Relaxed structures from a DFT study of O in place of N at the 180° domain wall on (21-30) in wurtzite GaN

They can include metastable forms and reference structures, such as a clean host or a free molecule. Learned potentials proposed many of the starting structures, and made any amorphous part.

The defect with the wall at one place (Ga108N107O, charge +1), relaxed in r2SCAN+rVV10:
216
Lattice="10.3488 0 0 0 8.4054 0 -0.0001 2.9988 28.1843" pbc="T T T"
N 2.783 0.242 0.393
N 7.957 0.242 0.392
Ga 4.758 0.259 0.399
Ga 9.933 0.259 0.399
N 0.195 2.03 0.744
Ga 2.171 2.012 0.745
N 5.37 2.03 0.744
Ga 7.346 2.012 0.745
N 2.778 5.656 1.443
N 7.953 5.656 1.443
Ga 4.758 5.66 1.452
Ga 9.932 5.66 1.452
Ga 2.15 7.441 1.748
Ga 7.324 7.441 1.748
N 0.21 7.45 1.763
N 5.385 7.45 1.763
Ga 4.736 2.649 2.448
Ga 9.91 2.648 2.449
N 2.794 2.65 2.458
N 7.968 2.65 2.458
N 0.207 4.441 2.806
Ga 2.151 4.446 2.793
N 5.382 4.441 2.806
Ga 7.325 4.446 2.793
N 2.789 8.051 3.492
Ga 4.736 8.054 3.494
N 7.963 8.051 3.492
Ga 9.91 8.054 3.494
N 0.202 1.447 3.843
Ga 2.151 1.443 3.837
N 5.377 1.447 3.842
Ga 7.325 1.443 3.838
N 2.789 5.046 4.535
Ga 4.737 5.047 4.533
N 7.964 5.046 4.536
Ga 9.911 5.047 4.533
N 0.203 6.848 4.881
Ga 2.153 6.848 4.87
N 5.377 6.848 4.88
Ga 7.327 6.848 4.871
N 2.789 2.046 5.576
Ga 4.738 2.046 5.568
N 7.964 2.046 5.576
Ga 9.912 2.046 5.568
N 0.202 3.846 5.923
Ga 2.151 3.847 5.912
N 5.377 3.846 5.923
Ga 7.325 3.847 5.913
N 2.789 7.449 6.614
Ga 4.738 7.449 6.605
N 7.964 7.448 6.615
Ga 9.912 7.449 6.606
N 0.202 0.844 6.963
Ga 2.151 0.844 6.951
N 5.376 0.844 6.962
Ga 7.324 0.844 6.952
Ga 4.737 4.448 7.645
Ga 9.91 4.447 7.645
N 2.788 4.448 7.655
N 7.963 4.448 7.656
N 0.202 6.247 8.005
Ga 2.152 6.248 7.989
N 5.375 6.249 8.002
Ga 7.324 6.248 7.991
N 2.787 1.445 8.695
Ga 4.737 1.445 8.684
N 7.962 1.445 8.697
Ga 9.91 1.445 8.684
N 0.201 3.246 9.043
Ga 2.15 3.245 9.027
N 5.374 3.246 9.041
Ga 7.321 3.245 9.027
N 2.786 6.849 9.736
N 7.962 6.849 9.739
Ga 4.737 6.851 9.723
Ga 9.909 6.853 9.718
N 0.2 8.651 10.087
Ga 2.151 8.651 10.07
N 5.373 8.651 10.083
Ga 7.321 8.651 10.072
N 2.786 3.847 10.772
Ga 4.736 3.846 10.762
N 7.957 3.848 10.773
Ga 9.901 3.845 10.756
N 0.201 5.641 11.131
Ga 2.153 5.645 11.104
N 5.369 5.649 11.123
Ga 7.315 5.646 11.107
Ga 4.737 9.25 11.808
N 2.784 9.251 11.817
N 7.962 9.253 11.82
Ga 9.908 9.254 11.803
Ga 2.153 2.646 12.141
Ga 7.313 2.649 12.144
N 5.369 2.649 12.162
N 0.201 2.661 12.164
Ga 4.737 6.253 12.844
Ga 9.881 6.305 12.788
N 2.769 6.246 12.854
N 7.964 6.243 12.859
N 0.2 8.047 13.212
N 5.37 8.047 13.202
Ga 2.151 8.055 13.196
Ga 7.313 8.053 13.195
Ga 4.738 3.242 13.894
Ga 9.884 3.18 13.881
N 2.776 3.254 13.887
N 7.97 3.263 13.89
O 0.203 5.048 14.237
Ga 2.228 5.047 14.243
N 5.368 5.045 14.239
Ga 7.309 5.049 14.244
N 2.798 8.65 14.93
Ga 4.739 8.656 14.944
N 7.968 8.653 14.93
Ga 9.902 8.666 14.948
Ga 7.336 2.036 15.247
Ga 2.181 2.032 15.252
N 5.36 2.04 15.25
N 0.196 2.052 15.251
N 7.972 5.664 15.939
N 2.754 5.657 15.955
Ga 4.756 5.678 15.96
Ga 9.917 5.715 16.017
Ga 2.186 7.445 16.303
N 5.365 7.447 16.301
Ga 7.339 7.439 16.297
N 0.209 7.459 16.286
N 2.238 2.639 17.086
N 7.409 2.642 17.082
Ga 0.268 2.656 17.107
Ga 5.431 2.659 17.101
N 4.821 4.433 17.434
Ga 8.017 4.406 17.446
N 10.005 4.43 17.427
Ga 2.849 4.405 17.456
N 2.244 8.054 18.134
N 7.417 8.053 18.129
Ga 0.27 8.064 18.161
Ga 5.437 8.06 18.156
N 9.983 9.85 18.45
Ga 2.874 9.84 18.457
N 4.811 9.85 18.453
Ga 8.042 9.84 18.45
N 2.226 5.049 19.15
N 7.401 5.05 19.142
Ga 0.288 5.049 19.158
Ga 5.458 5.049 19.153
Ga 2.872 6.845 19.5
N 4.813 6.841 19.497
Ga 8.042 6.847 19.496
N 9.987 6.84 19.491
N 2.23 10.449 20.183
N 7.406 10.449 20.18
Ga 0.284 10.452 20.201
Ga 5.459 10.453 20.201
Ga 2.87 3.841 20.544
N 4.818 3.846 20.53
Ga 8.041 3.841 20.54
N 9.99 3.846 20.527
Ga 0.282 7.446 21.24
N 2.229 7.445 21.225
Ga 5.457 7.447 21.24
N 7.405 7.445 21.223
Ga 2.867 9.247 21.578
N 4.816 9.247 21.57
Ga 8.04 9.247 21.576
N 9.99 9.247 21.569
Ga 0.28 4.444 22.273
N 2.228 4.444 22.264
Ga 5.454 4.444 22.273
N 7.403 4.445 22.262
Ga 2.867 6.245 22.619
N 4.816 6.244 22.612
Ga 8.041 6.245 22.618
N 9.99 6.244 22.61
Ga 0.278 9.847 23.315
N 2.228 9.847 23.306
Ga 5.453 9.847 23.315
N 7.403 9.847 23.305
N 9.99 3.244 23.649
Ga 2.869 3.243 23.653
N 4.816 3.244 23.65
Ga 8.043 3.243 23.652
Ga 0.28 6.846 24.35
N 2.228 6.843 24.345
N 7.403 6.842 24.344
Ga 5.455 6.847 24.35
Ga 2.869 8.641 24.692
N 4.816 8.645 24.694
Ga 8.043 8.641 24.691
N 9.99 8.644 24.693
Ga 0.28 3.843 25.393
N 2.223 3.849 25.38
Ga 5.455 3.844 25.393
N 7.398 3.849 25.379
Ga 2.87 5.641 25.738
N 4.811 5.64 25.729
Ga 8.044 5.641 25.738
N 9.986 5.64 25.728
N 2.22 9.245 26.423
N 7.394 9.245 26.423
Ga 0.281 9.254 26.438
Ga 5.456 9.254 26.438
Ga 2.847 11.035 26.734
N 4.827 11.04 26.743
Ga 8.021 11.035 26.734
N 10.001 11.039 26.742
Ga 0.259 6.278 27.442
N 2.235 6.26 27.442
Ga 5.434 6.278 27.442
N 7.41 6.26 27.442
Ga 2.847 8.031 27.787
N 4.822 8.047 27.793
Ga 8.021 8.031 27.787
N 9.996 8.047 27.793

The defect with the wall at one place (Ga108N107O, charge +1), relaxed in r2SCAN+rVV10:
216
Lattice="10.3488 0 0 0 8.4054 0 -0.0001 2.9988 28.1843" pbc="T T T"
N 2.783 0.242 0.393
N 7.957 0.242 0.393
Ga 4.758 0.259 0.4
Ga 9.933 0.259 0.4
N 0.195 2.03 0.744
Ga 2.171 2.012 0.744
N 5.37 2.03 0.744
Ga 7.346 2.012 0.745
N 2.778 5.655 1.443
N 7.953 5.655 1.443
Ga 4.758 5.66 1.452
Ga 9.932 5.66 1.452
Ga 2.149 7.441 1.748
Ga 7.324 7.441 1.749
N 0.21 7.45 1.763
N 5.385 7.45 1.763
Ga 4.735 2.649 2.448
Ga 9.91 2.648 2.448
N 2.794 2.65 2.457
N 7.968 2.65 2.458
N 0.207 4.441 2.807
Ga 2.15 4.446 2.793
N 5.382 4.441 2.806
Ga 7.325 4.446 2.793
N 2.789 8.05 3.492
Ga 4.736 8.054 3.494
N 7.963 8.05 3.493
Ga 9.91 8.054 3.495
N 0.202 1.447 3.842
Ga 2.151 1.443 3.837
N 5.377 1.447 3.842
Ga 7.325 1.443 3.838
N 2.789 5.046 4.536
Ga 4.737 5.047 4.534
N 7.964 5.045 4.536
Ga 9.911 5.046 4.534
N 0.203 6.847 4.881
Ga 2.153 6.848 4.871
N 5.377 6.848 4.88
Ga 7.327 6.848 4.872
N 2.789 2.046 5.575
Ga 4.738 2.046 5.568
N 7.964 2.046 5.576
Ga 9.912 2.045 5.568
N 0.202 3.846 5.924
Ga 2.151 3.846 5.913
N 5.377 3.846 5.923
Ga 7.325 3.846 5.914
N 2.789 7.448 6.615
Ga 4.738 7.449 6.606
N 7.964 7.448 6.616
Ga 9.912 7.449 6.607
N 0.202 0.843 6.963
Ga 2.151 0.844 6.951
N 5.376 0.844 6.962
Ga 7.325 0.844 6.952
Ga 4.737 4.447 7.646
Ga 9.911 4.446 7.646
N 2.788 4.447 7.656
N 7.963 4.447 7.657
N 0.202 6.247 8.006
Ga 2.152 6.247 7.99
N 5.375 6.248 8.003
Ga 7.324 6.248 7.992
N 2.787 1.445 8.695
Ga 4.737 1.445 8.684
N 7.963 1.444 8.696
Ga 9.91 1.445 8.683
N 0.201 3.246 9.045
Ga 2.151 3.245 9.028
N 5.374 3.246 9.043
Ga 7.321 3.245 9.029
N 2.786 6.849 9.737
N 7.962 6.848 9.74
Ga 4.737 6.85 9.723
Ga 9.909 6.851 9.72
N 0.2 8.65 10.085
Ga 2.151 8.65 10.069
N 5.374 8.65 10.081
Ga 7.321 8.651 10.07
N 2.786 3.847 10.774
Ga 4.736 3.846 10.764
N 7.957 3.847 10.776
Ga 9.901 3.845 10.758
N 0.201 5.641 11.134
Ga 2.153 5.645 11.105
N 5.37 5.649 11.124
Ga 7.316 5.645 11.109
Ga 4.736 9.249 11.804
N 2.784 9.251 11.813
N 7.961 9.252 11.816
Ga 9.907 9.252 11.8
Ga 2.154 2.646 12.146
Ga 7.315 2.647 12.149
N 5.369 2.646 12.163
N 0.201 2.657 12.166
Ga 4.738 6.252 12.848
Ga 9.885 6.298 12.798
N 2.768 6.249 12.856
N 7.965 6.245 12.863
N 0.199 8.048 13.209
N 5.369 8.05 13.198
Ga 2.151 8.06 13.194
Ga 7.313 8.057 13.195
N 2.769 3.246 13.893
Ga 4.736 3.243 13.889
Ga 9.884 3.181 13.878
N 7.965 3.254 13.895
O 0.199 5.047 14.24
Ga 2.228 5.045 14.237
N 5.363 5.047 14.242
Ga 7.307 5.045 14.236
N 2.791 8.659 14.926
Ga 4.737 8.651 14.937
N 7.963 8.66 14.927
Ga 9.901 8.654 14.941
Ga 2.152 2.042 15.294
N 5.375 2.044 15.274
Ga 7.314 2.045 15.292
N 0.206 2.054 15.277
N 2.782 5.646 15.969
N 7.973 5.645 15.963
Ga 4.738 5.656 15.992
Ga 9.881 5.686 16.07
N 0.199 7.443 16.276
Ga 2.182 7.447 16.287
N 5.359 7.441 16.291
Ga 7.335 7.444 16.283
N 2.782 2.659 16.991
Ga 4.76 2.676 16.996
N 7.955 2.662 16.989
Ga 9.925 2.677 16.999
N 0.205 4.446 17.326
Ga 2.182 4.426 17.348
Ga 7.337 4.428 17.344
N 5.365 4.451 17.34
N 2.239 8.046 18.12
N 7.413 8.044 18.119
Ga 0.27 8.067 18.145
Ga 5.436 8.063 18.143
Ga 2.854 9.816 18.49
N 4.828 9.835 18.475
Ga 8.021 9.814 18.487
N 10 9.835 18.471
Ga 0.269 5.06 19.2
N 2.243 5.053 19.171
Ga 5.437 5.06 19.197
N 7.417 5.054 19.17
Ga 2.872 6.84 19.492
N 4.809 6.849 19.493
Ga 8.043 6.841 19.49
N 9.984 6.848 19.485
Ga 0.285 10.451 20.192
N 2.226 10.452 20.188
Ga 5.459 10.452 20.193
N 7.401 10.453 20.187
Ga 2.871 3.842 20.537
N 4.813 3.839 20.535
Ga 8.043 3.844 20.534
N 9.987 3.838 20.53
N 2.23 7.448 21.22
N 7.406 7.448 21.219
Ga 0.283 7.452 21.238
Ga 5.458 7.453 21.239
Ga 2.869 9.246 21.583
Ga 8.043 9.246 21.582
N 4.817 9.251 21.573
N 9.991 9.25 21.57
Ga 0.282 4.443 22.277
N 2.229 4.443 22.262
Ga 5.457 4.444 22.278
N 7.405 4.443 22.262
Ga 2.866 6.245 22.614
N 4.816 6.245 22.608
Ga 8.04 6.245 22.614
N 9.99 6.244 22.606
Ga 0.279 9.848 23.315
N 2.228 9.848 23.306
Ga 5.453 9.848 23.316
N 7.403 9.848 23.306
N 9.99 3.244 23.65
Ga 2.869 3.244 23.653
N 4.816 3.245 23.651
Ga 8.043 3.244 23.652
Ga 0.28 6.847 24.347
N 2.229 6.843 24.342
Ga 5.455 6.847 24.349
N 7.403 6.843 24.342
Ga 2.869 8.641 24.692
N 4.816 8.645 24.694
Ga 8.044 8.641 24.692
N 9.991 8.645 24.693
Ga 0.281 3.844 25.394
N 2.223 3.849 25.38
Ga 5.455 3.844 25.395
N 7.398 3.849 25.38
Ga 2.87 5.642 25.737
N 4.811 5.641 25.728
Ga 8.044 5.642 25.737
N 9.986 5.64 25.727
N 2.22 9.245 26.423
N 7.395 9.245 26.423
Ga 0.281 9.254 26.438
Ga 5.455 9.254 26.438
Ga 2.847 11.035 26.734
N 4.827 11.04 26.743
Ga 8.021 11.035 26.734
N 10.001 11.039 26.742
Ga 0.259 6.278 27.441
N 2.235 6.26 27.441
Ga 5.434 6.278 27.441
N 7.41 6.26 27.441
Ga 2.847 8.031 27.787
N 4.822 8.047 27.794
Ga 8.021 8.031 27.787
N 9.996 8.047 27.793
